Relaxed point defects in PdSe (P42/mbc)

Each is one defect in a periodic cell, named by the atoms that it adds and removes. Nearby atoms may have rearranged, and its site needn't be the most stable one. Unless it was free, the lattice is the bulk crystal's, which may come from another functional.

One interstitial O atom (OPd48Se48, charge -2), loosely relaxed in r2SCAN:
97
Lattice="0 11.6877 -7.0566 11.6877 0 -7.0566 -11.6877 0 -7.0566" pbc="T T T"
Pd -1.705 8.537 -17.677
Pd 1.507 11.158 -17.626
Se 3.782 7.121 -16.068
Se -2.157 10.35 -16.118
Pd -1.339 4.525 -15.866
Se 1.109 4.705 -15.864
Se -1.13 6.976 -15.905
Pd 1.329 7.144 -15.919
Pd -4.572 10.354 -15.898
Pd 7.148 10.373 -15.886
Se -7.008 10.562 -15.876
Se 4.697 10.559 -15.887
Se -4.565 7.908 -15.696
Se 1.282 9.577 -15.725
Pd 0.526 1.526 -14.108
Pd 2.694 4.163 -14.111
Pd -6.381 7.367 -14.112
Pd 5.295 7.367 -14.116
Pd -2.671 7.548 -14.119
Pd -0.667 9.914 -14.123
Pd -8.569 10.031 -14.112
Pd 3.115 10.004 -14.116
Se -1.288 2.071 -12.515
Se 4.552 3.772 -12.525
Se -4.555 7.913 -12.537
Se 7.114 7.909 -12.531
Se -10.414 9.627 -12.521
Se 1.274 9.591 -12.51
Se 1.111 4.713 -12.358
Se -7 10.561 -12.353
Pd -1.337 4.525 -12.348
Se -1.128 6.979 -12.332
Pd 1.331 7.152 -12.315
Pd -4.558 10.361 -12.324
Pd 7.152 10.363 -12.343
Se 4.701 10.554 -12.347
Se 2.065 1.283 -12.174
Se -3.79 4.554 -12.175
Se -7.919 7.124 -12.179
Se 3.782 7.12 -12.162
Se 9.611 10.412 -12.177
Se -2.136 10.37 -12.125
Pd -1.518 0.532 -10.56
Pd -4.186 2.703 -10.582
Pd 7.502 2.704 -10.574
Pd 1.684 3.149 -10.607
Pd -7.369 5.299 -10.59
Pd 4.315 5.3 -10.578
Pd -4.336 6.386 -10.593
Pd 7.344 6.382 -10.581
Pd -1.693 8.551 -10.561
Pd -7.519 8.98 -10.592
Pd 4.165 8.98 -10.581
Pd 1.507 11.153 -10.598
Se -9.622 1.28 -8.986
Se 2.115 1.318 -9.03
Se -3.803 4.568 -9.009
Se 7.896 4.559 -8.985
Se 3.764 7.128 -8.989
Se -2.078 10.419 -8.996
Pd -1.353 4.559 -8.88
Se -4.707 1.126 -8.811
Se 6.984 1.129 -8.809
Pd -7.162 1.322 -8.82
Pd 4.542 1.324 -8.842
Se 1.104 4.715 -8.842
Se -1.132 6.998 -8.807
Pd 1.315 7.165 -8.797
Se -1.291 2.135 -8.656
Se 10.398 2.072 -8.645
Se -7.135 3.775 -8.637
Se 4.532 3.771 -8.635
Se -4.576 7.917 -8.649
Se 1.272 9.62 -8.642
O -0.541 0.182 -7.229
Pd 2.636 4.122 -7.055
Pd -5.315 4.318 -7.054
Pd 6.352 4.314 -7.052
Pd -2.718 7.537 -7.062
Pd -0.54 10.185 -7.057
Pd -3.12 1.695 -7.048
Pd 8.554 1.664 -7.049
Pd 0.652 1.801 -7.041
Se 4.532 3.764 -5.473
Se -1.285 2.151 -5.441
Se -4.709 1.128 -5.285
Se 6.989 1.123 -5.288
Pd -7.162 1.319 -5.282
Pd 4.551 1.318 -5.266
Se 1.11 4.715 -5.261
Se -1.127 6.994 -5.319
Pd 1.32 7.168 -5.312
Pd -1.348 4.563 -5.22
Se 2.126 1.311 -5.07
Se -3.802 4.561 -5.1
Pd -1.514 0.543 -3.55
Pd 1.689 3.141 -3.495

One interstitial O atom (OPd48Se48), loosely relaxed in r2SCAN:
97
Lattice="0 11.6877 -7.0566 11.6877 0 -7.0566 -11.6877 0 -7.0566" pbc="T T T"
Pd -1.658 8.545 -17.617
Pd 1.512 11.143 -17.644
Se 3.782 7.108 -16.068
Se -2.082 10.409 -16.041
Pd -1.323 4.51 -15.852
Se 1.105 4.697 -15.903
Pd 1.32 7.145 -15.89
Se -6.978 10.534 -15.889
Se 4.702 10.515 -15.858
Se -1.126 6.964 -15.849
Pd 7.151 10.309 -15.84
Pd -4.536 10.411 -15.846
Se -4.559 7.985 -15.653
Se 1.271 9.599 -15.698
Pd 0.504 1.492 -14.112
Pd 2.648 4.142 -14.13
Pd 5.327 7.312 -14.108
Pd -6.368 7.399 -14.116
Pd -2.698 7.549 -14.093
Pd -8.546 10.005 -14.112
Pd 3.116 9.977 -14.109
Pd -0.538 10.146 -14.107
Se 4.576 3.784 -12.604
Se -1.311 2.044 -12.536
Se 7.148 7.861 -12.504
Se -4.563 7.963 -12.536
Se -10.394 9.607 -12.523
Se 1.268 9.575 -12.523
Pd -1.338 4.503 -12.355
Pd 7.158 10.307 -12.373
Pd -4.533 10.405 -12.355
Se 4.709 10.505 -12.359
Se 1.106 4.687 -12.342
Se -1.137 6.949 -12.33
Pd 1.306 7.126 -12.335
Se -6.979 10.572 -12.342
Se 2.06 1.267 -12.178
Se -3.805 4.548 -12.217
Se -7.883 7.136 -12.18
Se 3.769 7.1 -12.181
Se -2.076 10.385 -12.163
Se 9.615 10.37 -12.167
Se 8.186 4.585 -11.758
Pd -4.201 2.666 -10.667
Pd -1.539 0.512 -10.584
Pd 1.649 3.105 -10.589
Pd -7.409 5.291 -10.624
Pd 4.325 5.287 -10.62
Pd -4.34 6.383 -10.646
Pd -1.681 8.531 -10.57
Pd 4.177 8.938 -10.587
Pd -7.498 8.968 -10.585
Pd 1.495 11.113 -10.588
Pd 7.46 2.662 -10.517
Pd 7.383 6.414 -10.466
Se -3.824 4.527 -9.181
Se -9.665 1.233 -9.011
Se 2.041 1.262 -8.996
Se 3.779 7.089 -9.009
Se -2.081 10.372 -8.978
Pd -7.21 1.28 -8.866
Pd -1.352 4.507 -8.874
Se 7.898 4.542 -8.887
Se 6.931 1.052 -8.796
Se -4.735 1.158 -8.823
Pd 4.496 1.269 -8.809
Se 1.098 4.685 -8.837
Se -1.132 6.943 -8.817
Pd 1.316 7.125 -8.847
Se -7.287 3.709 -8.734
Se 4.545 3.73 -8.681
Se 10.386 2.045 -8.642
Se -1.306 2.061 -8.646
Se -4.531 7.856 -8.617
Se 1.287 9.578 -8.637
Pd -5.459 4.326 -7.365
Pd 0.505 1.506 -7.051
Pd 8.528 1.621 -7.068
Pd 2.709 4.14 -7.093
Pd -3.142 1.712 -7.045
Pd 6.318 4.297 -7.045
Pd -2.687 7.405 -7.021
Pd -0.529 10.118 -7.049
O -3.781 4.848 -6.39
Se 4.523 3.721 -5.487
Se -1.272 2.057 -5.43
Se 6.947 1.052 -5.322
Se -4.728 1.165 -5.296
Pd -7.172 1.328 -5.308
Pd 4.505 1.259 -5.321
Se 1.245 4.717 -5.285
Pd 1.365 7.161 -5.267
Se -1.074 6.954 -5.233
Se 2.051 1.236 -5.121
Pd -1.142 4.503 -4.988
Pd -1.524 0.491 -3.52
Pd 1.656 3.093 -3.536
